Relaxed structures: P63/m Ti3Se4(10-10) on F-43m AlAs(110)

2 cells of Ti3Se4(10-10) on 3 of AlAs(110), with [0001] along [1-1-2]; the film is strained by −0.4% and −2.7% in the plane and +1.0% along its normal. The learned potential PET-MAD placed the film on the substrate, for up to three pairs of terminations. DFT then relaxed up to 6 Å on each side of the interface, with the rest of the substrate held and the rest of the film rigid, and the same atoms of each slab alone.

The interface (27 Al, 27 As, 32 Se and 24 Ti atoms), relaxed in r2SCAN+rVV10:
110
Lattice="4.0073 5.6672 0 -8.0146 5.6672 0 0 0 48" pbc="T T F"
As -2.008 4.08 7.082
As 2 4.08 7.082
As -2.008 9.747 7.082
Al -4.011 5.238 7.761
Al -0.003 5.238 7.761
Al -4.011 10.905 7.761
Al -2.003 2.849 9.204
Al 2.004 2.848 9.204
Al -2.003 8.516 9.204
As -0.001 1.425 9.317
As -4.008 7.093 9.317
As -0.001 7.093 9.317
As -2.003 4.222 11.281
As 2.005 4.222 11.281
Al -4.006 5.652 11.32
Al 0.001 5.652 11.32
As -2.003 9.889 11.281
Al -4.006 11.32 11.32
As 0 1.417 13.303
Al -2.004 2.834 13.303
Al 2.004 2.834 13.303
As -4.007 7.084 13.303
As 0 7.084 13.303
Al -2.004 8.501 13.303
Al 0 0 15.307
As -6.011 4.25 15.307
As -2.004 4.25 15.307
As 2.004 4.25 15.307
Al -4.007 5.667 15.307
Al 0 5.667 15.307
As 0 1.417 17.311
Al -2.004 2.834 17.311
Al 2.004 2.834 17.311
As -4.007 7.084 17.311
As 0 7.084 17.311
Al -2.004 8.501 17.311
As -2.009 4.232 19.323
As 1.99 4.248 19.3
Al -4.019 5.654 19.284
Al -0.006 5.656 19.302
Al 3.998 5.669 19.318
As -2.015 9.898 19.34
As -4.05 7.174 21.235
Al -2.041 2.756 21.292
As -0.011 6.999 21.334
As 0.017 1.402 21.364
Al 1.956 2.933 21.375
Al -1.957 8.473 21.368
Al -4.187 5.336 22.744
Al -4.08 10.897 22.978
As -2.235 4.083 23.353
As 1.951 4.07 23.503
Al 0.127 5.775 23.534
As -2.01 9.708 23.524
Ti 0.019 8.339 25.202
Ti -1.842 5.457 25.411
Se 1.991 6.972 25.804
Se 0.032 4.098 26.082
Se -3.832 4.68 26.744
Se -1.796 7.551 26.742
Ti -1.872 3.21 27.493
Ti 0.263 6.181 27.499
Se -0.058 2.016 28.962
Se 1.972 4.87 28.963
Se -1.428 5.129 29.218
Se 0.569 7.966 29.262
Se -4.452 7.265 29.416
Se -2.45 10.099 29.419
Ti -3.964 4.79 29.455
Ti -1.956 7.63 29.455
Ti 1.633 2.967 30.596
Ti 3.644 5.795 30.616
Ti -1.51 3.07 30.779
Ti 0.488 5.889 30.776
Se -3.43 4.411 31.941
Ti -3.908 6.873 31.894
Se -1.427 7.245 31.941
Ti -1.905 9.707 31.894
Se -6.461 6.57 32.12
Se -4.457 9.404 32.12
Se 0.146 4.013 32.421
Se 2.149 6.846 32.421
Ti 1.942 2.752 33.882
Ti 3.946 5.585 33.882
Se -4.046 6.982 34.539
Se -2.042 9.816 34.539
Se 0.138 1.904 35.433
Se 2.142 4.737 35.433
Ti -5.847 6.139 36.093
Ti -3.843 8.973 36.093
Se -4.103 4.904 37.682
Se -2.1 7.737 37.682
Se -0.588 4.542 37.814
Se 1.415 7.376 37.814
Se -5.525 8.036 37.828
Se -3.521 10.87 37.828
Ti -0.072 2.054 38.017
Ti 1.931 4.888 38.017
Ti -2.395 5.82 39.326
Ti -0.392 8.654 39.326
Ti -5.648 5.997 39.407
Ti -3.644 8.83 39.407
Ti -0.044 4.164 40.181
Ti 1.96 6.997 40.181
Se 0.423 1.705 40.544
Se 2.427 4.539 40.544
Se -2.463 3.747 40.941
Se -0.459 6.58 40.941
Se -3.956 6.926 40.984
Se -1.952 9.76 40.984

The strained slab of P63/m Ti3Se4(10-10) alone (32 Se and 24 Ti atoms), relaxed in r2SCAN+rVV10:
56
Lattice="4.0073 5.6672 0 -8.0146 5.6672 0 0 0 28.8" pbc="T T F"
Ti -3.713 2.704 6.648
Ti -1.941 5.211 6.647
Se 0.102 4.038 6.921
Se 2.081 6.837 6.922
Se -1.807 7.487 7.797
Se -3.933 4.739 7.996
Ti -1.832 3.255 8.531
Ti 0.227 6.047 8.555
Se -0.029 1.982 10.092
Se 1.977 4.814 10.073
Se -1.412 5.088 10.329
Se 0.586 7.912 10.329
Ti -3.955 4.754 10.59
Se -4.437 7.234 10.556
Ti -1.933 7.575 10.562
Se -2.445 10.05 10.556
Ti 1.647 2.93 11.728
Ti 3.645 5.755 11.727
Ti -1.522 3.034 11.887
Ti 0.495 5.858 11.89
Ti -3.901 6.834 13.017
Ti -1.897 9.668 13.017
Se -3.423 4.372 13.064
Se -1.419 7.206 13.064
Se -6.453 6.531 13.243
Se -4.45 9.365 13.243
Se 0.153 3.974 13.544
Se 2.157 6.807 13.544
Ti -6.065 8.38 15.005
Ti -4.061 11.213 15.005
Se -4.038 6.943 15.663
Se -2.034 9.777 15.663
Se 0.145 1.865 16.556
Se 2.149 4.698 16.556
Ti -5.839 6.1 17.216
Ti -3.836 8.934 17.216
Se -4.096 4.864 18.805
Se -2.092 7.698 18.805
Se -0.581 4.503 18.937
Se 1.423 7.337 18.937
Se -5.517 7.997 18.951
Se -3.514 10.83 18.951
Ti -0.065 2.015 19.141
Ti 1.939 4.848 19.141
Ti -2.388 5.781 20.449
Ti -0.384 8.615 20.449
Ti -5.64 5.957 20.53
Ti -3.636 8.791 20.53
Ti -0.036 4.124 21.304
Ti 1.967 6.958 21.304
Se 0.431 1.666 21.667
Se 2.434 4.499 21.667
Se -2.455 3.707 22.064
Se -0.451 6.541 22.064
Se -3.948 6.887 22.107
Se -1.944 9.721 22.107

The interface (27 Al, 27 As, 32 Se and 24 Ti atoms), relaxed in r2SCAN+rVV10:
110
Lattice="4.0073 5.6672 0 -8.0146 5.6672 0 0 0 50.4" pbc="T T F"
As -2.008 4.08 7.651
As 2 4.08 7.651
As -2.008 9.747 7.651
Al -4.011 5.238 8.331
Al -0.003 5.238 8.331
Al -4.011 10.905 8.331
Al -2.003 2.849 9.773
Al 2.004 2.848 9.773
Al -2.003 8.516 9.773
As -0.001 1.425 9.886
As -4.008 7.093 9.886
As -0.001 7.093 9.886
As -2.003 4.222 11.85
As 2.005 4.222 11.85
As -2.003 9.889 11.85
Al -4.006 5.652 11.89
Al 0.001 5.652 11.89
Al -4.006 11.32 11.89
As 0 1.417 13.872
Al -2.004 2.834 13.872
Al 2.004 2.834 13.872
As -4.007 7.084 13.872
As 0 7.084 13.872
Al -2.004 8.501 13.872
Al 0 0 15.876
As -6.011 4.25 15.876
As -2.004 4.25 15.876
As 2.004 4.25 15.876
Al -4.007 5.667 15.876
Al 0 5.667 15.876
As 0 1.417 17.88
Al -2.004 2.834 17.88
Al 2.004 2.834 17.88
As -4.007 7.084 17.88
As 0 7.084 17.88
Al -2.004 8.501 17.88
Al -3.976 5.612 19.789
Al -0.014 0.011 19.893
As 1.994 4.239 19.897
As -6.011 4.257 19.908
Al -0.017 5.644 19.859
As -1.994 4.177 19.952
As -3.997 7.161 21.644
As -0.002 1.421 21.941
As -0.024 7.026 21.867
Al -1.948 8.507 21.94
Al 1.999 2.879 21.965
Al -2.064 2.798 22.056
Al -3.863 5.545 23.402
Al -4.07 10.938 23.555
Al -0.035 5.449 23.743
As 1.953 4.064 24.097
As -5.901 4.21 24.086
As -2.053 4.106 24.159
Se -4.005 7.346 25.023
Se 0.191 7 25.535
Ti -3.958 5.166 26.185
Ti -1.931 8.085 26.167
Se -5.753 6.414 27.638
Se -3.707 9.328 27.633
Se -2.292 6.117 27.824
Se -4.303 3.372 27.919
Se 0.707 4.051 28.029
Se -1.284 1.208 28.076
Ti 0.229 6.527 28.107
Ti -1.775 3.66 28.225
Ti -5.385 8.347 29.249
Ti -7.397 5.513 29.309
Ti -4.219 5.431 29.418
Ti -2.241 8.223 29.412
Ti 0.172 4.406 30.537
Ti -1.818 1.585 30.552
Se -0.317 6.882 30.575
Se -2.329 4.065 30.651
Se 0.711 1.923 30.79
Se 2.694 4.749 30.787
Se -5.909 4.465 31.073
Se -3.905 7.298 31.073
Ti -7.697 5.738 32.534
Ti -5.693 8.572 32.534
Se -1.712 1.503 33.192
Se 0.291 4.336 33.192
Se -5.891 6.588 34.085
Se -3.887 9.421 34.085
Ti 0.097 2.357 34.746
Ti 2.101 5.191 34.746
Se -1.693 3.629 36.211
Se 0.311 6.463 36.211
Se -0.295 0.508 36.507
Se 1.709 3.342 36.507
Se -5.266 4.034 36.689
Se -3.262 6.867 36.689
Ti -5.763 6.506 36.763
Ti -3.759 9.339 36.763
Ti -3.344 2.671 37.893
Ti -1.34 5.504 37.893
Ti -0.233 2.594 38.029
Ti 1.77 5.427 38.029
Ti -5.875 4.464 39.006
Ti -3.871 7.298 39.006
Se -6.327 6.907 39.28
Se -4.324 9.74 39.28
Se -3.375 4.821 39.532
Se -1.372 7.655 39.532
Se -1.834 1.6 39.698
Se 0.17 4.434 39.698
Ti -3.462 2.756 41.148
Ti -1.458 5.589 41.148
Se -2.258 4.031 42.808
Se -0.254 6.865 42.808

The strained slab of P63/m Ti3Se4(10-10) alone (32 Se and 24 Ti atoms), relaxed in r2SCAN+rVV10:
56
Lattice="4.0073 5.6672 0 -8.0146 5.6672 0 0 0 32" pbc="T T F"
Se -4.885 3.737 6.858
Se -3.656 7.118 6.954
Ti -4.102 5.334 8.501
Ti -2.123 8.134 8.501
Se -5.763 6.455 9.96
Se -3.732 9.328 9.96
Se -2.237 6.115 10.115
Se -4.278 3.308 10.201
Se -1.295 1.199 10.386
Se 0.696 4.042 10.384
Ti -1.774 3.635 10.637
Ti 0.256 6.505 10.637
Ti -7.413 5.526 11.633
Ti -5.413 8.362 11.608
Ti -4.236 5.417 11.741
Ti -2.246 8.23 11.741
Ti -1.849 1.593 12.874
Ti 0.16 4.423 12.88
Se -2.358 4.083 13.019
Se -0.36 6.908 13.019
Se 0.692 1.925 13.123
Se 2.692 4.753 13.123
Se -5.914 4.461 13.401
Se -3.91 7.295 13.401
Ti -7.702 5.734 14.861
Ti -5.698 8.568 14.861
Se -1.717 1.499 15.519
Se 0.287 4.333 15.519
Se -5.896 6.584 16.413
Se -3.892 9.418 16.413
Ti 0.092 2.354 17.073
Ti 2.096 5.187 17.073
Se -1.698 3.626 18.538
Se 0.306 6.459 18.538
Se -0.3 0.504 18.835
Se 1.704 3.338 18.835
Se -5.271 4.03 19.017
Se -3.267 6.863 19.017
Ti -5.768 6.502 19.091
Ti -3.764 9.335 19.091
Ti -3.349 2.667 20.221
Ti -1.345 5.5 20.221
Ti -0.238 2.59 20.357
Ti 1.765 5.423 20.357
Ti -5.88 4.461 21.334
Ti -3.876 7.294 21.334
Se -6.332 6.903 21.608
Se -4.329 9.737 21.608
Se -3.38 4.817 21.86
Se -1.377 7.651 21.86
Se -1.839 1.597 22.026
Se 0.165 4.43 22.026
Ti -3.467 2.752 23.476
Ti -1.463 5.586 23.476
Se -2.263 4.027 25.136
Se -0.259 6.861 25.136

The interface (27 Al, 27 As, 32 Se and 24 Ti atoms), relaxed in r2SCAN+rVV10:
110
Lattice="4.0073 5.6672 0 -8.0146 5.6672 0 0 0 48" pbc="T T F"
As -2.008 4.08 6.779
As 2 4.08 6.779
As -2.008 9.747 6.779
Al -4.011 5.238 7.458
Al -0.003 5.238 7.458
Al -4.011 10.905 7.458
Al -2.003 2.849 8.901
Al 2.004 2.848 8.901
Al -2.003 8.516 8.901
As -0.001 1.425 9.014
As -4.008 7.093 9.014
As -0.001 7.093 9.014
As -2.003 4.222 10.977
As 2.005 4.222 10.977
Al -4.006 5.652 11.017
Al 0.001 5.652 11.017
As -2.003 9.889 10.977
Al -4.006 11.32 11.017
As 0 1.417 13
Al -2.004 2.834 13
Al 2.004 2.834 13
As -4.007 7.084 13
As 0 7.084 13
Al -2.004 8.501 13
Al 0 0 15.003
As -6.011 4.25 15.003
As -2.004 4.25 15.003
As 2.004 4.25 15.003
Al -4.007 5.667 15.003
Al 0 5.667 15.003
As 0 1.417 17.007
Al -2.004 2.834 17.007
Al 2.004 2.834 17.007
As -4.007 7.084 17.007
As 0 7.084 17.007
Al -2.004 8.501 17.007
As 2 4.239 18.993
Al -3.998 5.646 18.99
Al -0.002 5.656 18.997
Al 3.999 5.667 19
As -2.01 9.905 19.014
As -2 4.21 19.073
As 0 1.426 21.018
Al 2.005 2.844 21.016
As -4.002 7.099 20.976
As -0.007 7.093 21.008
Al -2 8.529 21.064
Al -2.009 2.831 21.164
Al -4.056 5.312 22.597
Al 0.023 5.268 22.596
Al -3.996 10.933 22.608
As 2.014 4.044 23.114
As -1.997 9.719 23.191
As -2.033 4.167 23.286
Se -1.584 1.386 25.848
Se -6.137 6.777 25.889
Se 0.443 4.292 25.982
Se -4.129 9.621 25.965
Se -4.523 3.493 26.346
Se -2.48 6.358 26.315
Ti -2.009 3.842 26.384
Ti 0.017 6.7 26.6
Ti 0.29 2.217 27.52
Ti -6.41 4.875 27.518
Ti -4.429 7.676 27.489
Ti 2.316 5.059 27.59
Ti -4.056 3.173 28.846
Se -1.542 3.527 28.84
Ti -2.043 6.022 28.832
Se 0.496 6.343 28.98
Se -4.559 5.67 29.08
Se -2.577 8.511 29.075
Se 0.029 0.313 29.205
Se 2.016 3.115 29.192
Ti -6.235 4.724 30.806
Ti -4.231 7.558 30.806
Se -4.205 3.292 31.464
Se -2.201 6.126 31.464
Se -6.037 6.708 32.358
Se -4.033 9.541 32.358
Ti -4.01 5.271 33.018
Ti -2.006 8.105 33.018
Se -2.22 3.999 34.483
Se -0.216 6.833 34.483
Se -5.622 4.287 34.78
Se -3.618 7.121 34.78
Se -0.651 0.761 34.962
Se 1.353 3.595 34.962
Ti -6.189 6.795 35.007
Ti -4.185 9.629 35.007
Ti -2.584 2.121 36.13
Ti -0.581 4.955 36.13
Ti -3.677 5.03 36.326
Ti -1.674 7.864 36.326
Ti -0.07 0.346 37.41
Ti 1.934 3.179 37.41
Se -5.602 6.386 37.476
Se -3.599 9.22 37.476
Se -0.624 2.863 37.658
Se 1.38 5.697 37.658
Se -4.03 3.153 37.964
Se -2.026 5.986 37.964
Ti -2.25 1.891 39.453
Ti -0.246 4.725 39.453
Se -0.151 0.408 40.093
Se 1.853 3.241 40.093
Se -2.126 3.928 41.038
Se -0.123 6.762 41.038
Ti -0.199 2.566 41.272
Ti 1.805 5.399 41.272

The strained slab of P63/m Ti3Se4(10-10) alone (32 Se and 24 Ti atoms), relaxed in r2SCAN+rVV10:
56
Lattice="4.0073 5.6672 0 -8.0146 5.6672 0 0 0 28.8" pbc="T T F"
Se -1.581 1.413 6.7
Se 0.423 4.247 6.7
Se -6.127 6.753 6.712
Se -4.124 9.586 6.712
Se -4.486 3.467 7.139
Se -2.483 6.301 7.139
Ti -1.984 3.823 7.39
Ti 0.019 6.657 7.39
Ti 0.315 2.197 8.35
Ti -6.409 4.826 8.289
Ti 2.319 5.031 8.35
Ti -4.405 7.66 8.289
Ti -4.043 3.154 9.657
Ti -2.039 5.987 9.657
Se -1.498 3.479 9.771
Se 0.506 6.313 9.771
Se -4.567 5.649 9.879
Se -2.563 8.482 9.879
Se 0.035 0.27 9.985
Se 2.039 3.103 9.985
Ti -6.235 4.703 11.611
Ti -4.231 7.536 11.611
Se -4.205 3.271 12.269
Se -2.201 6.104 12.269
Se -6.037 6.686 13.162
Se -4.033 9.52 13.162
Ti -4.01 5.25 13.823
Ti -2.007 8.084 13.823
Se -2.22 3.978 15.288
Se -0.217 6.812 15.288
Se -5.622 4.266 15.584
Se -3.619 7.099 15.584
Se -0.651 0.74 15.767
Se 1.353 3.574 15.767
Ti -6.189 6.774 15.812
Ti -4.185 9.607 15.812
Ti -2.585 2.1 16.935
Ti -0.581 4.933 16.935
Ti -3.678 5.009 17.131
Ti -1.674 7.842 17.131
Ti -0.07 0.324 18.215
Ti 1.933 3.158 18.215
Se -5.602 6.365 18.28
Se -3.599 9.198 18.28
Se -0.624 2.842 18.463
Se 1.38 5.675 18.463
Se -4.03 3.131 18.768
Se -2.027 5.965 18.768
Ti -2.25 1.87 20.258
Ti -0.246 4.703 20.258
Se -0.151 0.387 20.898
Se 1.853 3.22 20.898
Se -2.127 3.907 21.842
Se -0.123 6.741 21.842
Ti -0.199 2.544 22.076
Ti 1.804 5.378 22.076
